Relaxed point defects in La2Zr2O7 (Fd-3m)

Each is one defect in a periodic cell, named by the atoms that it adds and removes. Nearby atoms may have rearranged, and its site needn't be the most stable one. Unless it was free, the lattice is the bulk crystal's, which may come from another functional.

La in place of one O atom (La17O55Zr16, charge -3), loosely relaxed in r2SCAN:
88
Lattice="0 10.8138 0 -10.8138 0 0 0 0 10.8138" pbc="T T T"
La -2.689 8.125 0.028
La -8.163 2.653 0.053
O -1.335 4.086 0.788
O -6.728 9.479 0.788
O -6.07 1.382 1.321
O -9.432 4.744 1.321
O -0.97 6.732 1.348
O -4.054 6.759 1.342
O -4.083 9.844 1.349
O -2.084 1.317 1.387
O -4.023 3.654 1.358
O -7.159 6.79 1.356
O -9.497 8.731 1.386
O -6.736 4.078 1.853
O -1.385 9.43 1.983
La -10.387 0.433 2.272
La -7.72 0.126 2.578
La -10.687 3.095 2.577
Zr -5.35 2.797 2.738
La -2.746 5.417 2.719
Zr -8.016 5.464 2.738
La -5.397 8.067 2.719
Zr -0.062 7.969 2.763
Zr -2.845 10.752 2.764
O -4.081 1.355 3.668
O -9.459 6.732 3.667
O -6.727 1.917 4.039
O -8.896 4.086 4.038
O -1.386 0.714 4.088
O -4.475 4.096 4.083
O -1.373 4.107 4.08
O -6.718 6.339 4.082
O -1.406 7.134 4.109
O -10.099 9.429 4.087
O -6.707 9.44 4.08
O -3.681 9.407 4.109
O -4.068 6.745 4.358
O -9.497 1.316 4.777
Zr -8.097 2.717 5.402
La -2.687 2.675 5.391
La -0.013 5.418 5.449
La -8.138 8.125 5.392
La -5.398 10.803 5.448
Zr -2.842 7.971 5.546
Zr -0.06 10.753 5.547
Zr -5.299 5.514 5.554
O -6.738 4.075 6.34
O -1.405 9.408 6.385
O -7.161 1.347 6.727
O -9.468 3.652 6.727
O -4.055 1.366 6.759
O -0.969 1.354 6.785
O -4.052 4.324 6.755
O -1.652 6.745 6.772
O -9.448 6.758 6.759
O -6.489 6.762 6.754
O -4.068 9.161 6.771
O -9.46 9.844 6.785
O -1.379 4.095 7.173
O -6.718 9.436 7.173
Zr -2.851 5.515 8.002
Zr -5.299 7.964 8.002
La -5.411 2.716 8.117
Zr -0.036 2.797 8.052
La -8.096 5.402 8.115
La -0.013 8.067 8.1
Zr -8.017 10.778 8.052
La -2.748 10.801 8.101
O -9.433 1.381 8.769
O -4.052 6.762 9.193
O -6.736 0.85 9.439
O -1.336 1.917 9.43
O -9.964 4.078 9.438
O -3.634 4.076 9.442
O -1.378 6.339 9.42
O -6.738 7.18 9.44
O -4.475 9.435 9.421
O -1.373 9.44 9.41
O -8.896 9.479 9.431
O -6.778 4.036 9.484
O -4.024 1.346 9.861
O -9.467 6.789 9.86
La -10.686 0.128 10.423
Zr -0.035 5.464 10.72
Zr -5.35 10.779 10.72
Zr -2.699 2.717 10.799
La -5.411 5.403 10.803
Zr -8.096 8.114 10.798

La in place of one O atom (La17O55Zr16, charge +2, atomic moments summing to 0.8 μB), loosely relaxed in r2SCAN:
88
Lattice="0 10.8138 0 -10.8138 0 0 0 0 10.8138" pbc="T T T"
Zr -8.073 8.137 0.027
La -2.719 8.203 0.031
O -1.364 4.073 0.836
O -6.67 9.524 0.865
O -3.808 10.187 1.143
O -9.422 1.352 1.348
O -1.642 1.403 1.302
O -4.032 3.792 1.32
O -9.512 4.527 1.331
O -0.909 6.741 1.343
O -4.074 6.816 1.349
O -7.266 6.736 1.398
O -9.398 8.904 1.456
O -6.822 4.005 1.709
O -1.221 9.464 1.76
La -10.811 2.784 2.626
La -5.46 0.04 2.661
Zr -2.394 0.045 2.659
Zr -5.346 3.017 2.69
Zr -8.189 5.343 2.69
La -2.652 5.448 2.654
Zr -0.018 8.005 2.707
La -5.581 7.719 2.834
La -8.541 10.656 2.866
O -3.81 1.56 3.328
O -9.472 6.712 3.63
O -6.673 1.828 3.985
O -9.008 3.969 4.018
O -1.347 4.07 4.022
O -1.409 7.21 4.032
O -3.551 9.577 3.951
O -1.221 0.946 4.054
O -4.411 4.117 4.125
O -6.791 6.093 4.074
O -10.088 9.398 4.121
O -6.883 9.401 4.107
O -9.395 1.243 4.619
O -4.139 6.807 4.559
La -2.723 2.67 5.311
Zr -8.071 2.673 5.382
La -0.05 5.368 5.438
Zr -2.743 8.163 5.353
Zr -5.394 5.385 5.496
La -8.183 8.048 5.473
Zr -0.02 10.811 5.515
La -5.57 10.669 5.793
O -6.736 4.011 6.295
O -1.41 9.486 6.312
O -4.071 1.343 6.701
O -9.447 3.558 6.732
O -1.879 6.788 6.728
O -4.142 8.94 6.707
O -7.253 1.304 6.782
O -0.913 1.361 6.778
O -4.065 4.516 6.806
O -9.521 6.726 6.789
O -6.351 6.754 6.761
O -9.473 9.89 6.807
O -1.334 4.09 7.19
O -6.794 9.437 7.41
La -2.647 0.056 8.075
Zr -0.018 2.749 8.083
La -5.361 2.769 8.083
La -8.144 5.392 8.125
Zr -2.678 5.421 8.093
Zr -5.398 8.018 8.134
La -0.051 8.078 8.146
Zr -8.184 0.014 8.171
O -9.512 1.37 8.987
O -4.067 6.709 8.999
O -1.363 1.873 9.448
O -9.926 4.087 9.431
O -6.755 4.077 9.432
O -1.337 6.325 9.428
O -4.415 9.392 9.397
O -1.345 9.495 9.448
O -6.823 0.989 9.517
O -3.55 4.059 9.459
O -6.741 7.215 9.504
O -9.005 9.502 9.546
O -4.031 1.385 9.731
O -9.451 6.786 9.949
Zr -5.342 0.014 10.501
La -10.806 0.072 10.736
La -5.359 5.425 10.741
Zr -2.727 2.713 10.81
La -8.17 2.756 10.76
Zr -0.018 5.436 10.768

La in place of one O atom (La17O55Zr16, charge +4, atomic moments summing to 0.4 μB), loosely relaxed in r2SCAN:
88
Lattice="0 10.8138 0 -10.8138 0 0 0 0 10.8138" pbc="T T T"
Zr -8.091 8.144 0.024
La -2.703 8.165 0.018
O -1.353 4.084 0.84
O -6.675 9.68 0.919
O -3.895 10.257 1.153
O -1.642 1.4 1.302
O -4.038 3.729 1.308
O -9.499 4.515 1.313
O -0.906 6.747 1.328
O -9.401 1.349 1.351
O -7.264 6.781 1.422
O -4.074 6.807 1.368
O -9.419 8.925 1.443
O -6.792 4.021 1.708
O -1.268 9.452 1.758
Zr -2.392 0.059 2.643
La -10.789 2.774 2.645
La -2.607 5.437 2.626
Zr -5.32 3.066 2.74
Zr -8.194 5.344 2.674
Zr -0.025 8.007 2.702
La -5.454 10.751 2.765
La -5.568 7.646 2.888
La -8.562 10.656 2.857
O -3.896 1.551 3.253
O -9.465 6.724 3.623
O -6.674 1.778 3.836
O -3.619 9.585 3.935
O -9 3.972 4.005
O -1.35 4.054 4.029
O -1.416 7.208 4.019
O -1.27 0.946 4.065
O -4.413 4.154 4.101
O -6.768 6.04 4.059
O -10.097 9.399 4.119
O -6.848 9.375 4.136
O -9.418 1.258 4.584
O -4.147 6.807 4.596
La -2.704 2.684 5.348
Zr -8.09 2.675 5.37
La -0.049 5.373 5.432
Zr -2.732 8.15 5.366
Zr -0.026 0.003 5.509
Zr -5.403 5.39 5.533
La -8.25 8.053 5.466
La -5.568 10.622 5.872
O -6.724 3.982 6.277
O -1.418 9.499 6.309
O -7.263 1.278 6.734
O -4.075 1.331 6.708
O -9.431 3.536 6.712
O -1.871 6.794 6.723
O -4.149 8.912 6.707
O -0.908 1.374 6.769
O -4.051 4.505 6.797
O -9.527 6.721 6.795
O -6.382 6.751 6.766
O -9.466 9.897 6.793
O -1.328 4.091 7.18
O -6.769 9.456 7.483
La -2.609 0.077 8.08
La -5.356 2.774 8.097
Zr -0.009 2.753 8.075
La -8.142 5.395 8.118
Zr -2.667 5.422 8.094
Zr -5.403 7.981 8.13
La -0.051 8.084 8.142
Zr -8.193 0.03 8.176
O -9.5 1.39 9.003
O -4.051 6.717 9.014
O -1.354 1.868 9.433
O -9.917 4.1 9.417
O -6.756 4.084 9.429
O -1.328 6.332 9.426
O -4.414 9.415 9.362
O -6.794 0.995 9.503
O -3.538 4.064 9.452
O -6.724 7.234 9.535
O -9.001 9.513 9.545
O -1.349 9.487 9.462
O -4.038 1.394 9.789
O -9.433 6.804 9.972
Zr -5.319 10.775 10.452
La -10.788 0.058 10.743
La -8.199 2.782 10.735
La -5.357 5.419 10.742
Zr -2.689 2.725 10.793
Zr -0.009 5.44 10.764

La in place of one O atom (La17O55Zr16, charge -2, atomic moments summing to 2 μB), loosely relaxed in r2SCAN:
88
Lattice="0 10.8138 0 -10.8138 0 0 0 0 10.8138" pbc="T T T"
La -8.037 2.696 0.014
Zr -2.665 2.7 0.003
La -2.677 8.131 0.064
O -1.26 4.043 0.788
O -6.76 9.542 0.761
O -6.05 1.436 1.265
O -9.39 4.74 1.288
O -0.936 6.684 1.324
O -4.122 9.878 1.318
O -1.876 1.308 1.397
O -3.969 3.637 1.368
O -7.19 6.84 1.365
O -4.063 6.761 1.37
O -9.519 8.936 1.38
O -6.695 4.116 1.8
O -1.599 9.216 2.069
La -7.711 0.239 2.451
La -10.607 3.139 2.51
La -10.745 0.08 2.626
Zr -5.331 2.831 2.731
La -2.743 5.416 2.747
Zr -7.987 5.477 2.727
La -5.418 8.094 2.729
Zr -0.064 7.897 2.765
Zr -2.919 10.749 2.769
O -4.127 1.382 3.64
O -9.431 6.696 3.635
O -6.764 1.931 3.972
O -1.328 4.001 4.042
O -8.906 4.066 3.988
O -6.842 9.521 3.99
O -4.47 4.113 4.077
O -6.705 6.346 4.074
O -1.407 7.046 4.11
O -3.779 9.408 4.107
O -1.6 0.643 4.303
O -10.172 9.223 4.295
O -4.07 6.752 4.362
O -9.521 1.323 4.589
La -2.679 2.64 5.388
Zr -8.11 2.707 5.372
La -0.035 5.413 5.447
La -8.173 8.148 5.37
La -5.42 10.787 5.423
Zr -5.299 5.517 5.549
Zr -2.85 7.968 5.547
Zr -0.065 10.752 5.621
O -6.746 4.065 6.303
O -1.408 9.405 6.466
O -7.192 1.336 6.676
O -9.47 3.636 6.691
O -4.066 1.335 6.757
O -0.935 1.374 6.841
O -4.053 4.332 6.759
O -1.661 6.747 6.766
O -9.465 6.759 6.756
O -6.483 6.758 6.758
O -4.072 9.156 6.76
O -9.435 9.883 6.826
O -1.363 4.107 7.187
O -6.707 9.444 7.162
Zr -0.011 2.82 8.049
Zr -2.841 5.512 8.004
Zr -5.298 7.969 7.997
Zr -7.987 10.79 8.04
La -5.378 2.731 8.076
La -8.081 5.433 8.085
La -0.035 8.071 8.099
La -2.743 10.767 8.096
O -9.385 1.417 8.792
O -4.053 6.758 9.186
O -6.695 0.905 9.401
O -9.898 4.088 9.429
O -1.364 6.328 9.407
O -6.745 7.222 9.45
O -4.467 9.441 9.401
O -1.256 1.915 9.481
O -6.751 4.056 9.466
O -3.588 4.064 9.453
O -8.905 9.529 9.452
O -1.326 9.479 9.515
O -3.966 1.335 9.874
O -9.47 6.827 9.875
La -10.602 0.189 10.385
Zr -0.012 5.47 10.694
Zr -5.329 10.786 10.682
La -5.376 5.442 10.787
Zr -8.11 8.145 10.807

La in place of one Zr atom (La17O56Zr15, charge -2, atomic moments summing to 0.6 μB), loosely relaxed in r2SCAN:
88
Lattice="0 10.8138 0 -10.8138 0 0 0 0 10.8138" pbc="T T T"
Zr -5.414 0.018 0.016
La -0.001 0.005 0.003
La -8.094 2.722 0.019
Zr -2.711 2.702 0.016
Zr -10.797 5.4 0.016
Zr -8.113 8.103 0.016
O -1.34 4.049 0.881
O -6.766 9.475 0.88
O -9.461 1.348 1.345
O -1.8 1.352 1.349
O -4.082 3.567 1.321
O -7.249 6.733 1.321
O -4.052 6.763 1.289
O -0.876 6.771 1.334
O -9.463 9.016 1.349
O -4.044 9.938 1.334
O -6.29 1.363 1.361
O -9.451 4.524 1.361
O -6.752 4.063 1.714
O -1.36 9.454 1.81
La -8.093 0.022 2.72
Zr -2.711 0.018 2.698
La -10.791 2.717 2.714
La -2.682 5.409 2.675
Zr -10.797 8.103 2.699
La -5.408 8.131 2.677
Zr -5.435 2.773 2.767
Zr -8.043 5.38 2.767
O -4.083 1.324 3.557
O -9.491 6.732 3.557
O -1.34 0.878 4.047
O -4.199 3.964 3.96
O -6.851 6.614 3.96
O -9.937 9.474 4.046
O -6.764 9.488 4.049
O -6.751 1.722 4.059
O -9.094 4.062 4.059
O -1.323 4.051 4.05
O -1.29 7.246 4.075
O -3.568 9.525 4.074
O -3.955 6.859 4.246
O -9.452 1.363 4.517
Zr -10.797 0.018 5.398
La -2.682 2.676 5.405
Zr -8.044 2.77 5.377
La -5.431 5.385 5.383
La -0.001 5.4 5.395
La -8.136 8.132 5.404
Zr -2.7 8.113 5.358
La -5.421 10.807 5.391
O -1.354 9.462 6.286
O -6.849 3.961 6.611
O -7.251 1.323 6.729
O -9.491 3.563 6.729
O -1.912 6.728 6.727
O -4.085 8.902 6.727
O -4.049 1.285 6.757
O -0.875 1.336 6.768
O -9.524 6.767 6.763
O -9.478 9.939 6.768
O -3.955 4.245 6.857
O -6.569 6.858 6.858
O -1.289 4.077 7.242
O -6.739 9.524 7.243
Zr -8.113 0.018 8.101
Zr -10.796 2.701 8.101
La -5.402 2.672 8.126
La -8.136 5.405 8.128
Zr -2.702 5.359 8.11
Zr -5.455 8.112 8.109
La -0.009 8.113 8.109
La -2.702 10.808 8.112
O -4.084 6.73 8.899
O -9.463 1.351 9.013
O -6.767 0.878 9.473
O -1.361 1.814 9.451
O -9.937 4.049 9.472
O -6.761 4.048 9.481
O -3.57 4.076 9.522
O -1.353 6.279 9.458
O -6.74 7.246 9.521
O -9.003 9.455 9.453
O -4.535 9.46 9.458
O -1.351 9.463 9.465
O -4.044 1.337 9.936
O -9.478 6.77 9.935
La -5.421 5.397 10.803
La -2.704 8.109 10.805

Zr in place of one O atom (La16O55Zr17, charge +2, atomic moments summing to 1.5 μB), loosely relaxed in r2SCAN:
88
Lattice="0 10.8138 0 -10.8138 0 0 0 0 10.8138" pbc="T T T"
Zr -8.076 8.145 0.043
La -2.719 8.17 0.015
O -1.352 4.067 0.849
O -6.674 9.58 1.015
O -9.453 1.39 1.309
O -1.729 1.377 1.328
O -4.04 3.708 1.33
O -9.497 4.537 1.327
O -0.911 6.745 1.344
O -4.046 6.779 1.328
O -3.954 10.103 1.271
O -7.233 6.744 1.381
O -9.444 8.929 1.407
O -6.81 3.991 1.725
O -1.29 9.452 1.779
Zr -5.425 0.01 2.693
Zr -2.493 0.019 2.686
La -10.803 2.755 2.655
Zr -5.374 2.91 2.68
Zr -8.16 5.365 2.685
La -2.655 5.425 2.65
Zr -0.017 8.04 2.707
La -5.512 7.802 2.808
La -8.453 10.717 2.796
O -3.955 1.429 3.425
O -9.481 6.708 3.592
O -6.676 1.685 3.934
O -8.961 3.977 4.005
O -1.34 4.068 4.035
O -1.403 7.23 4.033
O -6.767 9.496 4.02
O -3.68 9.536 3.98
O -1.291 0.924 4.068
O -4.464 4.075 4.094
O -6.793 6.188 4.077
O -10.022 9.389 4.127
O -4.104 6.773 4.549
O -9.443 1.294 4.581
Zr -8.074 2.656 5.368
La -2.718 2.691 5.352
La -0.029 5.4 5.419
La -8.147 8.103 5.423
Zr -2.747 8.148 5.367
Zr -5.404 5.386 5.465
Zr -0.017 10.809 5.477
La -5.508 10.71 5.714
O -6.737 4.009 6.263
O -1.403 9.484 6.29
O -4.046 1.372 6.745
O -9.436 3.541 6.711
O -9.476 6.768 6.744
O -1.86 6.788 6.729
O -4.104 8.963 6.743
O -7.231 1.319 6.77
O -0.912 1.357 6.773
O -4.062 4.523 6.787
O -6.329 6.746 6.769
O -9.48 9.92 6.807
O -1.333 4.09 7.18
O -6.795 9.438 7.326
La -2.658 0.051 8.09
Zr -0.012 2.741 8.07
La -5.367 2.764 8.094
La -8.126 5.413 8.095
Zr -2.681 5.423 8.091
Zr -5.403 8.05 8.13
La -0.032 8.088 8.117
Zr -8.16 0.017 8.151
O -9.498 1.375 8.973
O -4.062 6.728 8.989
O -9.932 4.102 9.414
O -6.76 4.095 9.419
O -1.334 6.33 9.427
O -4.464 9.424 9.439
O -1.338 9.481 9.448
O -6.812 0.975 9.526
O -1.351 1.86 9.451
O -3.559 4.064 9.455
O -6.736 7.255 9.507
O -8.96 9.513 9.539
O -4.041 1.374 9.808
O -9.438 6.804 9.967
Zr -5.374 0.023 10.604
La -8.207 2.786 10.732
La -5.368 5.425 10.749
La -10.802 0.051 10.759
Zr -2.709 2.712 10.805
Zr -0.01 5.445 10.777

Zr in place of one O atom (La16O55Zr17, charge +4), loosely relaxed in r2SCAN:
88
Lattice="0 10.8138 0 -10.8138 0 0 0 0 10.8138" pbc="T T T"
Zr -2.717 2.701 0.006
La -2.711 8.163 0.011
O -1.361 4.069 0.85
O -6.584 9.88 1.233
O -9.423 1.375 1.324
O -1.666 1.383 1.321
O -4.033 3.731 1.312
O -9.505 4.548 1.318
O -0.909 6.741 1.344
O -4.065 6.801 1.35
O -3.93 10.21 1.267
O -7.241 6.786 1.399
O -9.41 8.917 1.415
O -6.811 3.992 1.696
O -1.263 9.446 1.758
La -2.64 5.43 2.639
Zr -2.407 0.034 2.668
La -10.784 2.761 2.66
Zr -5.35 2.945 2.653
Zr -8.168 5.353 2.673
Zr -0.005 8.026 2.703
Zr -5.345 10.782 2.739
La -8.464 10.69 2.824
La -5.542 7.703 2.867
O -3.93 1.442 3.297
O -6.583 1.475 3.642
O -9.471 6.709 3.608
O -3.749 9.604 3.919
O -8.939 3.961 3.996
O -1.347 4.066 4.029
O -1.413 7.247 4.026
O -6.718 9.479 4.034
O -1.265 0.943 4.072
O -4.484 4.052 4.103
O -6.786 6.127 4.073
O -10.03 9.391 4.126
O -9.411 1.286 4.593
O -4.115 6.772 4.563
La -2.715 2.69 5.351
La -0.075 5.421 5.411
La -8.185 8.089 5.427
Zr -2.745 8.142 5.376
Zr -0.005 0.001 5.492
Zr -8.169 2.711 5.453
Zr -5.403 5.372 5.491
La -5.538 10.638 5.813
O -6.745 3.995 6.269
O -1.414 9.493 6.275
O -7.238 1.299 6.727
O -4.065 1.347 6.717
O -9.455 3.563 6.718
O -9.496 6.769 6.745
O -1.878 6.802 6.714
O -4.114 8.942 6.748
O -0.911 1.36 6.776
O -4.065 4.51 6.795
O -6.341 6.746 6.771
O -9.471 9.908 6.807
O -1.343 4.094 7.174
O -6.787 9.441 7.388
La -2.638 0.068 8.092
Zr -0.057 2.738 8.101
La -5.364 2.77 8.093
La -8.122 5.42 8.089
Zr -2.69 5.414 8.102
Zr -5.404 8.024 8.149
La -0.076 8.104 8.093
Zr -8.167 0.028 8.163
O -9.504 1.385 8.964
O -4.064 6.721 9.008
O -9.945 4.102 9.415
O -6.764 4.101 9.409
O -1.344 6.339 9.424
O -6.812 1 9.53
O -1.36 1.861 9.45
O -3.537 4.06 9.457
O -6.747 7.242 9.522
O -4.484 9.415 9.467
O -1.345 9.488 9.451
O -8.94 9.52 9.555
O -4.034 1.391 9.791
O -9.458 6.797 9.943
Zr -5.349 0.048 10.578
La -8.233 2.805 10.712
La -5.362 5.421 10.74
La -10.782 0.044 10.754
Zr -0.057 5.414 10.78
Zr -8.174 8.058 10.802

Zr in place of one O atom (La16O55Zr17, charge +6), loosely relaxed in r2SCAN:
88
Lattice="0 10.8138 0 -10.8138 0 0 0 0 10.8138" pbc="T T T"
Zr -2.697 2.709 0.007
O -1.384 4.08 0.872
O -3.969 10.341 1.249
O -9.417 1.376 1.326
O -1.621 1.388 1.311
O -4.083 3.665 1.314
O -9.51 4.533 1.318
O -0.887 6.741 1.338
O -4.061 6.793 1.349
O -6.551 10.121 1.27
O -7.272 6.796 1.4
O -9.408 8.93 1.402
O -6.798 3.985 1.73
O -1.291 9.43 1.739
Zr -2.352 0.062 2.632
La -10.777 2.763 2.677
Zr -8.185 5.347 2.671
La -2.603 5.451 2.655
Zr -10.812 8.031 2.7
Zr -5.315 3.042 2.767
La -8.488 10.708 2.813
Zr -5.282 10.696 2.817
La -5.552 7.629 2.875
O -3.971 1.454 3.108
O -6.54 1.435 3.439
O -9.456 6.734 3.615
O -3.8 9.645 3.886
O -8.981 3.989 4.025
O -1.342 4.074 4.042
O -1.411 7.248 4.018
O -6.644 9.489 4.023
O -1.304 0.954 4.088
O -4.433 4.096 4.133
O -6.763 6.055 4.056
O -10.045 9.404 4.114
O -9.416 1.303 4.582
O -4.121 6.782 4.581
La -2.647 2.734 5.443
La -0.05 5.433 5.405
La -8.212 8.104 5.422
Zr -2.722 8.111 5.405
Zr -0.003 0.002 5.485
Zr -8.226 2.745 5.498
Zr -5.408 5.391 5.532
La -5.552 10.643 5.886
O -6.741 3.982 6.256
O -1.415 9.5 6.275
O -7.275 1.298 6.718
O -4.061 1.354 6.731
O -9.48 6.777 6.739
O -1.874 6.798 6.719
O -4.127 8.926 6.725
O -0.89 1.366 6.776
O -9.471 3.604 6.754
O -4.068 4.509 6.811
O -6.379 6.748 6.763
O -9.462 9.899 6.784
O -1.355 4.079 7.175
O -6.774 9.45 7.441
La -2.602 0.05 8.068
Zr -0.068 2.731 8.122
La -5.374 2.774 8.114
La -8.14 5.415 8.095
Zr -2.69 5.405 8.113
Zr -5.411 7.983 8.118
La -0.053 8.106 8.081
Zr -8.185 0.027 8.168
O -9.512 1.382 8.978
O -4.07 6.706 9.005
O -1.389 1.845 9.439
O -9.959 4.08 9.436
O -6.773 4.097 9.418
O -1.355 6.337 9.439
O -4.438 9.391 9.403
O -1.341 9.475 9.442
O -6.798 0.962 9.533
O -3.519 4.05 9.467
O -6.742 7.267 9.533
O -8.981 9.489 9.528
O -4.085 1.394 9.888
O -9.473 6.759 9.907
Zr -5.312 10.746 10.478
La -8.26 2.81 10.705
La -5.373 5.411 10.742
La -10.772 0.027 10.753
Zr -0.067 5.394 10.786
Zr -8.23 8.014 10.767
La -2.652 8.081 10.79

Zr in place of one O atom (La16O55Zr17, charge -2), loosely relaxed in r2SCAN:
88
Lattice="0 10.8138 0 -10.8138 0 0 0 0 10.8138" pbc="T T T"
Zr -8.061 8.181 0.042
La -2.737 8.166 0.024
Zr -2.816 2.615 0.091
O -1.352 4.044 0.877
O -6.764 9.562 0.991
O -9.469 1.393 1.307
O -1.639 1.377 1.327
O -4.012 3.832 1.335
O -9.479 4.531 1.338
O -4.024 6.728 1.314
O -0.899 6.741 1.349
O -4.054 9.707 1.309
O -7.233 6.761 1.359
O -9.486 8.955 1.367
O -6.779 4.032 1.747
O -1.342 9.468 1.779
Zr -5.466 0.114 2.59
Zr -2.736 0.098 2.606
Zr -5.298 2.79 2.605
La -0.015 2.732 2.657
Zr -8.127 5.385 2.682
La -2.674 5.426 2.677
La -5.443 7.952 2.722
Zr -0.06 8.1 2.688
La -8.385 10.735 2.776
O -9.477 6.74 3.549
O -4.054 1.394 3.812
O -6.764 1.71 3.952
O -8.98 4.027 4.027
O -1.379 7.219 4.049
O -6.768 9.476 4.036
O -3.609 9.488 4.03
O -1.341 0.923 4.052
O -4.436 4.108 4.078
O -1.323 4.075 4.054
O -6.792 6.238 4.076
O -10.012 9.402 4.114
O -4.087 6.782 4.537
O -9.485 1.333 4.556
Zr -8.06 2.658 5.334
La -2.734 2.678 5.348
Zr -0.059 0.013 5.419
Zr -5.395 5.386 5.413
La -0.004 5.391 5.422
La -8.101 8.113 5.402
Zr -2.741 8.153 5.365
La -5.443 10.791 5.562
O -6.743 4.023 6.243
O -1.379 9.468 6.302
O -9.446 3.553 6.732
O -9.46 6.766 6.747
O -1.844 6.766 6.75
O -4.088 8.976 6.733
O -7.234 1.34 6.754
O -4.025 1.388 6.792
O -0.899 1.352 6.777
O -4.068 4.531 6.787
O -6.298 6.744 6.772
O -9.477 9.957 6.776
O -1.327 4.083 7.221
O -6.793 9.438 7.276
Zr -8.128 0.018 8.13
La -2.674 0.024 8.093
La -5.372 2.741 8.102
Zr -0.014 2.718 8.111
La -8.13 5.403 8.109
Zr -2.694 5.399 8.118
Zr -5.395 8.104 8.129
La -0.007 8.094 8.124
O -9.48 1.362 8.981
O -4.069 6.73 8.981
O -9.932 4.091 9.425
O -6.762 4.092 9.426
O -1.329 6.297 9.435
O -4.438 9.441 9.408
O -1.323 9.465 9.445
O -6.779 0.948 9.483
O -1.353 1.834 9.475
O -3.587 4.047 9.471
O -6.743 7.277 9.491
O -8.982 9.488 9.489
O -4.012 1.368 9.689
O -9.447 6.783 9.954
Zr -5.3 0.097 10.729
La -0.013 0.049 10.784
La -8.097 2.712 10.802
La -5.369 5.419 10.777
Zr -0.015 5.405 10.798

Zr in place of one O atom (La16O55Zr17, charge -4), loosely relaxed in r2SCAN:
88
Lattice="0 10.8138 0 -10.8138 0 0 0 0 10.8138" pbc="T T T"
Zr -8.036 8.169 0.009
La -2.745 8.151 0.017
Zr -2.832 2.632 0.072
O -1.346 4.029 0.857
O -6.768 9.571 0.971
O -9.484 1.398 1.301
O -1.669 1.37 1.332
O -9.479 4.554 1.339
O -4.029 6.728 1.323
O -4.075 9.704 1.318
O -4.004 3.838 1.352
O -0.902 6.735 1.353
O -7.231 6.76 1.354
O -9.481 8.931 1.371
O -6.783 4.03 1.76
O -1.342 9.466 1.786
Zr -5.495 0.147 2.559
Zr -2.76 0.064 2.64
Zr -5.291 2.831 2.646
La -0.032 2.736 2.651
Zr -8.106 5.401 2.708
La -2.683 5.444 2.697
La -5.442 7.969 2.705
Zr -0.085 8.091 2.708
La -8.413 10.732 2.782
O -9.47 6.746 3.559
O -4.074 1.386 3.815
O -6.769 1.735 3.943
O -8.975 4.028 4.024
O -1.316 4.066 4.05
O -6.775 9.496 4.02
O -1.341 0.917 4.051
O -4.398 4.12 4.112
O -6.763 6.251 4.085
O -1.386 7.197 4.069
O -10.03 9.408 4.107
O -3.599 9.457 4.059
O -4.071 6.768 4.342
O -9.48 1.329 4.579
Zr -8.036 2.693 5.346
La -2.742 2.686 5.363
La -0.002 5.396 5.43
La -8.091 8.105 5.41
Zr -0.084 10.807 5.426
Zr -5.272 5.505 5.528
Zr -2.839 8.028 5.489
La -5.442 10.811 5.545
O -6.723 4.053 6.26
O -1.384 9.446 6.323
O -9.446 3.565 6.733
O -9.452 6.767 6.746
O -1.636 6.765 6.749
O -4.071 9.175 6.747
O -7.232 1.346 6.753
O -0.902 1.349 6.781
O -4.031 1.382 6.791
O -4.056 4.337 6.785
O -6.481 6.754 6.762
O -9.469 9.951 6.768
O -1.349 4.096 7.207
O -6.763 9.43 7.264
Zr -2.811 5.514 8.002
Zr -5.271 7.99 8.01
La -2.681 0.002 8.075
La -5.371 2.733 8.109
Zr -0.042 2.742 8.102
La -8.114 5.413 8.099
La -0.005 8.087 8.12
Zr -8.107 10.807 8.114
O -9.48 1.362 8.955
O -4.056 6.732 9.178
O -9.94 4.082 9.433
O -6.775 4.082 9.442
O -1.348 6.309 9.42
O -4.398 9.407 9.395
O -6.782 0.939 9.484
O -1.348 1.852 9.487
O -3.622 4.055 9.462
O -6.723 7.26 9.462
O -8.974 9.491 9.488
O -1.316 9.468 9.454
O -4.004 1.35 9.678
O -9.445 6.781 9.945
Zr -5.293 0.057 10.687
La -0.029 0.052 10.778
La -8.108 2.717 10.796
La -5.366 5.414 10.787
Zr -0.041 5.413 10.775
